Relaxed structures from a DFT study of the Ge vacancy at the 30° Shockley partial in Ge (Fd-3m)

They can include metastable forms and reference structures, such as a clean host or a free molecule. Learned potentials proposed many of the starting structures, and made any amorphous part.

The defect in the dipole's cell (Ge575), relaxed in r2SCAN:
575
Lattice="21.4749 -19.7064 0.976 20.3655 19.7064 -0.8394 0 0 16.0607" pbc="T T T"
Ge 12.528 9.421 -0.347
Ge 17.23 6.143 -0.182
Ge 26.467 6.972 -0.183
Ge 19.513 9.429 -0.191
Ge 14.872 10.23 -0.226
Ge 28.705 10.249 -0.248
Ge 14.895 12.699 -0.191
Ge 17.277 3.684 -0.108
Ge 24.232 3.696 -0.086
Ge 24.164 6.153 -0.145
Ge 19.548 6.964 -0.146
Ge 26.375 9.42 -0.133
Ge 21.847 10.192 -0.102
Ge 21.837 12.654 -0.074
Ge 17.238 13.501 -0.115
Ge 24.15 13.492 -0.113
Ge 24.2 15.951 -0.058
Ge 17.291 15.961 -0.034
Ge 19.64 16.753 0.02
Ge 15.195 0.401 0.066
Ge 12.93 -0.434 0.15
Ge 12.963 -2.906 0.287
Ge 26.89 -2.859 0.264
Ge 29.334 -6.946 0.421
Ge 10.731 -6.31 0.469
Ge 31.671 -6.09 0.523
Ge 10.731 -3.903 0.466
Ge 31.671 -3.593 0.463
Ge 8.387 -7.028 0.603
Ge 6.133 -2.904 0.714
Ge 34.044 -2.836 0.882
Ge 6.203 -0.417 0.887
Ge 3.945 0.418 0.99
Ge 41.304 -0.463 1.138
Ge 39.02 0.396 1.183
Ge 4.236 2.878 1.214
Ge 6.605 3.683 1.287
Ge 34.263 -0.388 1.354
Ge 6.654 6.152 1.37
Ge 34.561 3.767 1.501
Ge 34.579 6.206 1.545
Ge 9.004 6.941 1.575
Ge 11.361 10.27 1.632
Ge 32.254 3.002 1.72
Ge 13.716 6.134 1.734
Ge 29.94 7.015 1.676
Ge 29.917 9.453 1.705
Ge 9.596 -0.661 1.799
Ge 11.437 2.807 1.75
Ge 13.758 3.669 1.824
Ge 27.645 6.166 1.812
Ge 16.048 6.956 1.81
Ge 16.056 9.414 1.794
Ge 18.453 2.854 1.923
Ge 25.406 2.881 1.923
Ge 20.764 3.663 1.921
Ge 27.701 3.711 1.858
Ge 20.714 6.11 1.864
Ge 22.996 7.004 1.855
Ge 18.406 10.206 1.861
Ge 25.118 10.205 1.9
Ge 18.407 12.668 1.888
Ge 25.27 12.655 1.894
Ge 30.09 -0.389 2.015
Ge 25.548 0.421 2.014
Ge 20.765 13.385 2.024
Ge 20.778 15.887 2.031
Ge 23.073 16.782 1.977
Ge 16.283 -0.424 2.127
Ge 23.251 -0.415 2.051
Ge 11.747 0.38 2.132
Ge 18.582 0.401 2.082
Ge 22.687 9.451 2.112
Ge 18.771 -16.831 2.202
Ge 21.09 -15.993 2.182
Ge 21.068 -3.689 2.205
Ge 16.418 -2.88 2.223
Ge 23.382 -2.871 2.208
Ge 21.142 -13.532 2.256
Ge 16.524 -12.691 2.313
Ge 23.469 -12.712 2.268
Ge 16.522 -10.24 2.337
Ge 23.486 -10.248 2.298
Ge 18.836 -9.423 2.296
Ge 25.816 -9.433 2.342
Ge 18.813 -6.966 2.28
Ge 25.803 -6.967 2.32
Ge 14.166 -6.169 2.349
Ge 21.127 -6.148 2.267
Ge 14.123 -3.714 2.292
Ge 28.087 -3.676 2.316
Ge 28.132 -6.144 2.401
Ge 9.57 -3.019 2.439
Ge 30.407 -2.817 2.395
Ge 32.241 0.645 2.358
Ge 30.504 -10.278 2.504
Ge 11.878 -9.461 2.461
Ge 11.872 -7.024 2.487
Ge 32.853 -6.95 2.567
Ge 7.223 -6.234 2.63
Ge 7.262 -3.792 2.67
Ge 35.204 -6.17 2.781
Ge 7.577 0.369 2.812
Ge 35.245 -3.703 2.871
Ge 37.615 -2.908 2.955
Ge 2.831 -0.443 2.993
Ge 0.549 0.405 3.054
Ge 37.894 -0.448 3.182
Ge 35.638 0.396 3.279
Ge 7.806 2.819 3.277
Ge 35.698 2.882 3.454
Ge 10.184 6.082 3.618
Ge 33.421 7.011 3.572
Ge 10.178 3.585 3.684
Ge 31.093 3.888 3.694
Ge 31.081 6.295 3.694
Ge 12.522 6.941 3.716
Ge 12.536 9.424 3.668
Ge 19.895 9.484 3.718
Ge 28.749 10.239 3.736
Ge 17.244 6.165 3.828
Ge 19.576 7.013 3.841
Ge 26.472 6.985 3.821
Ge 26.419 9.44 3.836
Ge 14.884 10.239 3.786
Ge 14.895 12.711 3.825
Ge 14.961 2.865 3.875
Ge 21.946 2.867 3.945
Ge 28.861 2.898 3.863
Ge 17.29 3.696 3.909
Ge 24.24 3.709 3.927
Ge 24.156 6.174 3.862
Ge 17.242 13.498 3.896
Ge 24.1 13.473 3.906
Ge 28.902 0.426 3.994
Ge 21.894 12.308 4.027
Ge 24.212 15.947 3.958
Ge 17.277 15.962 3.987
Ge 19.616 16.784 4.014
Ge 19.794 -0.412 4.081
Ge 26.636 -0.407 4.074
Ge 15.08 0.408 4.115
Ge 22.093 0.41 4.056
Ge 22.224 -16.825 4.184
Ge 17.638 -15.99 4.232
Ge 24.563 -15.991 4.202
Ge 17.593 -3.696 4.23
Ge 24.561 -3.694 4.24
Ge 19.897 -2.87 4.201
Ge 12.77 -0.451 4.23
Ge 17.672 -13.529 4.3
Ge 24.625 -13.528 4.28
Ge 19.987 -12.706 4.272
Ge 26.965 -12.715 4.341
Ge 19.995 -10.245 4.3
Ge 22.316 -9.428 4.301
Ge 15.341 -6.974 4.345
Ge 22.295 -6.968 4.285
Ge 17.649 -6.151 4.289
Ge 24.618 -6.154 4.311
Ge 12.969 -2.901 4.309
Ge 26.875 -2.858 4.282
Ge 13.056 -10.264 4.436
Ge 26.994 -10.244 4.364
Ge 15.359 -9.425 4.354
Ge 29.341 -6.946 4.435
Ge 29.335 -9.43 4.483
Ge 10.691 -6.173 4.49
Ge 31.68 -6.093 4.533
Ge 10.678 -3.709 4.497
Ge 31.69 -3.599 4.471
Ge 8.394 -7.021 4.614
Ge 6.17 -2.937 4.72
Ge 6.397 -0.465 4.834
Ge 34.081 -2.859 4.878
Ge 32.31 0.638 4.925
Ge 4.098 0.405 4.951
Ge 41.234 -0.443 5.185
Ge 4.26 2.875 5.215
Ge 34.447 -0.425 5.26
Ge 38.946 0.403 5.253
Ge 6.621 3.679 5.28
Ge 6.665 6.15 5.372
Ge 34.583 3.776 5.482
Ge 32.287 2.991 5.601
Ge 34.587 6.213 5.553
Ge 9.011 6.942 5.585
Ge 22.82 9.669 5.581
Ge 11.364 10.275 5.644
Ge 29.937 7.021 5.74
Ge 29.917 9.458 5.739
Ge 18.522 10.221 5.742
Ge 11.412 2.799 5.779
Ge 13.749 3.661 5.844
Ge 13.72 6.134 5.752
Ge 27.64 6.171 5.82
Ge 16.062 6.962 5.821
Ge 22.995 7.132 5.814
Ge 16.129 9.425 5.762
Ge 25.229 10.226 5.848
Ge 30.262 -0.363 5.922
Ge 18.474 2.88 5.937
Ge 25.401 2.882 5.94
Ge 20.784 3.708 5.937
Ge 27.695 3.716 5.866
Ge 20.733 6.174 5.852
Ge 18.428 12.681 5.892
Ge 25.317 12.676 5.872
Ge 20.756 13.497 5.887
Ge 20.775 15.963 6.001
Ge 23.088 16.81 5.976
Ge 16.329 -0.415 6.094
Ge 23.223 -0.414 6.1
Ge 18.62 0.42 6.065
Ge 25.511 0.422 6.077
Ge 18.757 -16.826 6.226
Ge 21.081 -15.99 6.203
Ge 21.065 -3.69 6.223
Ge 16.427 -2.874 6.229
Ge 23.377 -2.871 6.227
Ge 21.137 -13.528 6.273
Ge 16.529 -12.687 6.32
Ge 23.464 -12.704 6.287
Ge 23.486 -10.241 6.313
Ge 18.836 -9.42 6.313
Ge 18.811 -6.965 6.3
Ge 25.811 -6.958 6.334
Ge 21.125 -6.148 6.286
Ge 14.133 -3.712 6.313
Ge 28.104 -3.658 6.325
Ge 11.577 0.362 6.254
Ge 16.523 -10.236 6.35
Ge 11.878 -9.463 6.446
Ge 25.819 -9.425 6.359
Ge 11.879 -7.026 6.449
Ge 14.175 -6.168 6.357
Ge 28.143 -6.131 6.411
Ge 30.438 -2.799 6.395
Ge 30.508 -10.278 6.517
Ge 32.85 -6.945 6.585
Ge 7.249 -6.213 6.648
Ge 9.55 -2.993 6.588
Ge 7.256 -3.779 6.714
Ge 35.198 -6.162 6.801
Ge 35.232 -3.692 6.905
Ge 7.391 0.415 6.932
Ge 37.594 -2.894 6.976
Ge 2.906 -0.422 6.95
Ge 0.616 0.411 7.02
Ge 37.744 -0.424 7.246
Ge 9.532 -0.64 7.26
Ge 7.77 2.848 7.308
Ge 35.442 0.446 7.362
Ge 35.654 2.914 7.478
Ge 10.179 6.09 7.635
Ge 33.425 7.013 7.585
Ge 10.161 3.596 7.704
Ge 31.151 3.704 7.692
Ge 31.129 6.168 7.698
Ge 12.522 6.944 7.729
Ge 12.557 9.426 7.664
Ge 17.244 6.156 7.849
Ge 24.15 6.21 7.829
Ge 26.473 6.979 7.833
Ge 19.566 9.442 7.837
Ge 26.44 9.427 7.832
Ge 14.917 10.237 7.77
Ge 21.894 10.241 7.823
Ge 28.747 10.259 7.751
Ge 14.901 12.704 7.83
Ge 29.071 0.452 7.947
Ge 14.972 2.859 7.888
Ge 28.86 2.901 7.869
Ge 17.286 3.696 7.923
Ge 24.23 3.734 7.921
Ge 19.563 6.979 7.861
Ge 21.834 12.698 7.94
Ge 17.243 13.505 7.892
Ge 24.159 13.509 7.891
Ge 21.942 2.876 7.958
Ge 17.293 15.968 7.986
Ge 24.206 15.967 7.969
Ge 19.629 16.801 8.018
Ge 19.748 -0.409 8.109
Ge 26.762 -0.404 8.053
Ge 15.202 0.409 8.097
Ge 22.047 0.415 8.083
Ge 22.239 -16.821 8.189
Ge 24.576 -15.99 8.206
Ge 17.586 -3.691 8.248
Ge 19.89 -2.867 8.217
Ge 12.937 -0.427 8.181
Ge 17.615 -15.988 8.253
Ge 17.661 -13.527 8.317
Ge 24.632 -13.528 8.287
Ge 19.981 -12.707 8.289
Ge 19.994 -10.246 8.316
Ge 22.317 -9.426 8.318
Ge 22.301 -6.965 8.299
Ge 17.639 -6.149 8.306
Ge 24.625 -6.148 8.325
Ge 24.569 -3.686 8.253
Ge 12.969 -2.899 8.318
Ge 26.891 -2.859 8.294
Ge 26.973 -12.722 8.351
Ge 26.997 -10.249 8.376
Ge 15.353 -9.43 8.369
Ge 15.331 -6.978 8.363
Ge 13.039 -10.245 8.451
Ge 29.335 -9.429 8.495
Ge 29.336 -6.944 8.45
Ge 10.745 -6.3 8.499
Ge 10.739 -3.893 8.494
Ge 31.672 -3.59 8.493
Ge 8.407 -7.017 8.626
Ge 31.672 -6.088 8.551
Ge 6.14 -2.893 8.743
Ge 34.045 -2.834 8.91
Ge 6.209 -0.407 8.919
Ge 3.951 0.431 9.02
Ge 41.299 -0.43 9.155
Ge 39.013 0.411 9.209
Ge 4.238 2.889 9.241
Ge 6.608 3.689 9.316
Ge 34.263 -0.386 9.383
Ge 6.657 6.157 9.397
Ge 34.561 3.769 9.531
Ge 34.579 6.208 9.575
Ge 9.008 6.945 9.603
Ge 11.375 10.273 9.649
Ge 29.944 7.017 9.703
Ge 29.926 9.455 9.729
Ge 9.603 -0.65 9.828
Ge 11.44 2.814 9.78
Ge 32.254 3.004 9.751
Ge 13.723 6.141 9.765
Ge 27.65 6.165 9.829
Ge 16.052 6.962 9.838
Ge 16.048 9.427 9.814
Ge 18.376 10.239 9.844
Ge 25.403 2.89 9.933
Ge 13.76 3.674 9.853
Ge 27.701 3.71 9.886
Ge 20.711 6.149 9.886
Ge 23.022 6.973 9.875
Ge 22.999 9.426 9.871
Ge 25.307 10.234 9.862
Ge 18.384 12.699 9.914
Ge 25.305 12.685 9.884
Ge 30.09 -0.387 10.046
Ge 25.547 0.426 10.035
Ge 18.461 2.868 9.956
Ge 20.772 3.691 9.956
Ge 20.706 13.525 9.958
Ge 20.753 15.98 10.029
Ge 23.077 16.806 10
Ge 23.251 -0.411 10.08
Ge 18.587 0.412 10.114
Ge 18.767 -16.82 10.232
Ge 21.089 -15.989 10.211
Ge 21.069 -3.688 10.235
Ge 23.382 -2.868 10.238
Ge 16.288 -0.418 10.159
Ge 11.752 0.386 10.162
Ge 21.142 -13.529 10.285
Ge 16.523 -12.689 10.342
Ge 23.469 -12.71 10.298
Ge 23.487 -10.247 10.327
Ge 18.833 -9.422 10.327
Ge 18.813 -6.966 10.311
Ge 25.805 -6.967 10.35
Ge 21.127 -6.147 10.298
Ge 14.128 -3.711 10.324
Ge 28.088 -3.675 10.346
Ge 16.421 -2.875 10.254
Ge 16.518 -10.238 10.368
Ge 25.818 -9.432 10.372
Ge 14.17 -6.166 10.382
Ge 28.134 -6.143 10.431
Ge 30.409 -2.815 10.426
Ge 32.241 0.646 10.388
Ge 30.514 -10.276 10.526
Ge 11.884 -9.459 10.492
Ge 11.878 -7.021 10.518
Ge 9.58 -3.007 10.469
Ge 32.855 -6.947 10.593
Ge 7.249 -6.216 10.653
Ge 7.276 -3.777 10.695
Ge 35.205 -6.168 10.804
Ge 7.582 0.375 10.843
Ge 35.246 -3.7 10.898
Ge 37.616 -2.903 10.977
Ge 2.835 -0.428 11.02
Ge 0.549 0.413 11.083
Ge 37.895 -0.443 11.209
Ge 35.639 0.397 11.308
Ge 7.804 2.823 11.306
Ge 35.697 2.884 11.485
Ge 10.183 6.082 11.648
Ge 33.42 7.012 11.604
Ge 10.175 3.585 11.713
Ge 31.093 3.889 11.726
Ge 31.08 6.297 11.725
Ge 12.517 6.939 11.744
Ge 12.523 9.424 11.694
Ge 14.858 10.24 11.809
Ge 28.776 10.239 11.775
Ge 14.952 2.855 11.906
Ge 28.86 2.9 11.893
Ge 17.273 3.681 11.941
Ge 24.247 3.69 11.949
Ge 17.221 6.142 11.867
Ge 24.188 6.146 11.884
Ge 19.544 6.958 11.89
Ge 26.493 6.973 11.851
Ge 19.525 9.419 11.862
Ge 26.466 9.424 11.863
Ge 21.843 10.235 11.893
Ge 14.88 12.711 11.856
Ge 17.219 13.514 11.925
Ge 24.175 13.51 11.916
Ge 28.902 0.426 12.026
Ge 21.945 2.866 11.975
Ge 21.855 12.693 11.952
Ge 17.271 15.975 12.016
Ge 24.223 15.969 11.979
Ge 19.794 -0.413 12.111
Ge 26.635 -0.403 12.099
Ge 15.075 0.402 12.147
Ge 22.092 0.41 12.086
Ge 19.607 16.803 12.052
Ge 22.223 -16.82 12.212
Ge 24.564 -15.989 12.233
Ge 19.896 -2.87 12.231
Ge 17.635 -15.984 12.263
Ge 17.671 -13.526 12.331
Ge 24.626 -13.526 12.309
Ge 19.988 -12.707 12.303
Ge 19.996 -10.246 12.331
Ge 22.317 -9.428 12.331
Ge 22.296 -6.968 12.315
Ge 17.649 -6.152 12.32
Ge 24.619 -6.154 12.341
Ge 17.593 -3.697 12.261
Ge 24.562 -3.694 12.27
Ge 12.968 -2.904 12.34
Ge 26.876 -2.856 12.31
Ge 12.768 -0.455 12.26
Ge 26.968 -12.715 12.371
Ge 27 -10.244 12.391
Ge 15.356 -9.426 12.388
Ge 15.341 -6.975 12.377
Ge 13.05 -10.263 12.473
Ge 29.343 -9.429 12.509
Ge 29.343 -6.945 12.465
Ge 10.692 -6.173 12.522
Ge 10.68 -3.71 12.527
Ge 31.692 -3.599 12.502
Ge 8.397 -7.02 12.644
Ge 31.684 -6.094 12.563
Ge 6.182 -2.928 12.748
Ge 34.084 -2.86 12.908
Ge 6.401 -0.461 12.863
Ge 4.1 0.405 12.983
Ge 32.311 0.637 12.956
Ge 41.229 -0.432 13.218
Ge 4.259 2.874 13.246
Ge 34.449 -0.425 13.289
Ge 38.943 0.408 13.284
Ge 6.62 3.678 13.311
Ge 6.663 6.148 13.403
Ge 34.583 3.775 13.513
Ge 32.286 2.99 13.632
Ge 34.586 6.212 13.585
Ge 9.009 6.94 13.615
Ge 11.357 10.272 13.677
Ge 11.403 2.79 13.809
Ge 13.704 6.123 13.785
Ge 29.938 7.02 13.775
Ge 16.025 9.414 13.826
Ge 29.906 9.456 13.793
Ge 13.736 3.651 13.873
Ge 27.695 3.712 13.901
Ge 20.705 6.14 13.91
Ge 27.644 6.169 13.863
Ge 16.035 6.948 13.858
Ge 23.018 6.955 13.895
Ge 22.984 9.404 13.908
Ge 18.351 10.225 13.861
Ge 25.29 10.22 13.886
Ge 18.382 12.686 13.927
Ge 25.293 12.671 13.919
Ge 30.263 -0.364 13.952
Ge 18.461 2.862 13.968
Ge 25.403 2.877 13.973
Ge 20.771 3.683 13.97
Ge 20.71 13.499 13.976
Ge 20.764 15.959 14.037
Ge 23.087 16.798 14.01
Ge 16.323 -0.424 14.124
Ge 23.223 -0.419 14.128
Ge 18.613 0.408 14.095
Ge 25.511 0.418 14.107
Ge 21.081 -15.994 14.236
Ge 18.754 -16.823 14.256
Ge 21.138 -13.531 14.306
Ge 23.465 -12.706 14.318
Ge 23.489 -10.242 14.343
Ge 18.837 -9.422 14.344
Ge 18.811 -6.967 14.331
Ge 21.125 -6.15 14.316
Ge 14.13 -3.718 14.344
Ge 21.065 -3.692 14.253
Ge 16.423 -2.88 14.26
Ge 23.377 -2.874 14.255
Ge 11.569 0.354 14.283
Ge 16.529 -12.689 14.353
Ge 16.523 -10.238 14.383
Ge 25.822 -9.426 14.388
Ge 25.812 -6.959 14.364
Ge 14.171 -6.172 14.39
Ge 28.144 -6.131 14.441
Ge 28.104 -3.657 14.355
Ge 30.44 -2.8 14.426
Ge 30.505 -10.28 14.549
Ge 11.871 -9.465 14.489
Ge 11.875 -7.029 14.482
Ge 32.846 -6.949 14.618
Ge 9.542 -3.003 14.619
Ge 7.234 -6.228 14.677
Ge 7.248 -3.791 14.746
Ge 35.194 -6.163 14.839
Ge 35.232 -3.693 14.939
Ge 37.595 -2.895 15.012
Ge 2.901 -0.433 14.976
Ge 7.389 0.41 14.966
Ge 0.612 0.399 15.06
Ge 9.526 -0.651 15.292
Ge 37.745 -0.425 15.278
Ge 7.766 2.843 15.34
Ge 35.443 0.444 15.394
Ge 35.654 2.912 15.509
Ge 33.424 7.011 15.616
Ge 10.156 3.59 15.736
Ge 31.151 3.703 15.723
Ge 10.171 6.084 15.668
Ge 31.128 6.167 15.734
Ge 12.511 6.938 15.762
Ge 14.963 2.85 15.916
Ge 28.861 2.899 15.904
Ge 29.071 0.45 15.977
Ge 21.937 2.853 15.99
Ge 19.744 -0.419 16.139
Ge 26.762 -0.404 16.086
Ge 22.043 0.399 16.112
Ge 22.237 -16.83 16.225
Ge 24.574 -15.998 16.238
Ge 19.887 -2.874 16.247
Ge 17.616 -15.992 16.286
Ge 24.631 -13.533 16.319
Ge 19.982 -12.709 16.32
Ge 19.997 -10.248 16.346
Ge 22.319 -9.428 16.348
Ge 22.301 -6.966 16.329
Ge 17.637 -6.153 16.336
Ge 17.584 -3.696 16.278
Ge 24.569 -3.687 16.283
Ge 17.662 -13.53 16.35
Ge 26.972 -12.726 16.382
Ge 26.996 -10.252 16.408
Ge 15.354 -9.432 16.401
Ge 15.329 -6.98 16.394
Ge 24.625 -6.149 16.355
Ge 13.039 -10.248 16.485
Ge 29.333 -9.432 16.527
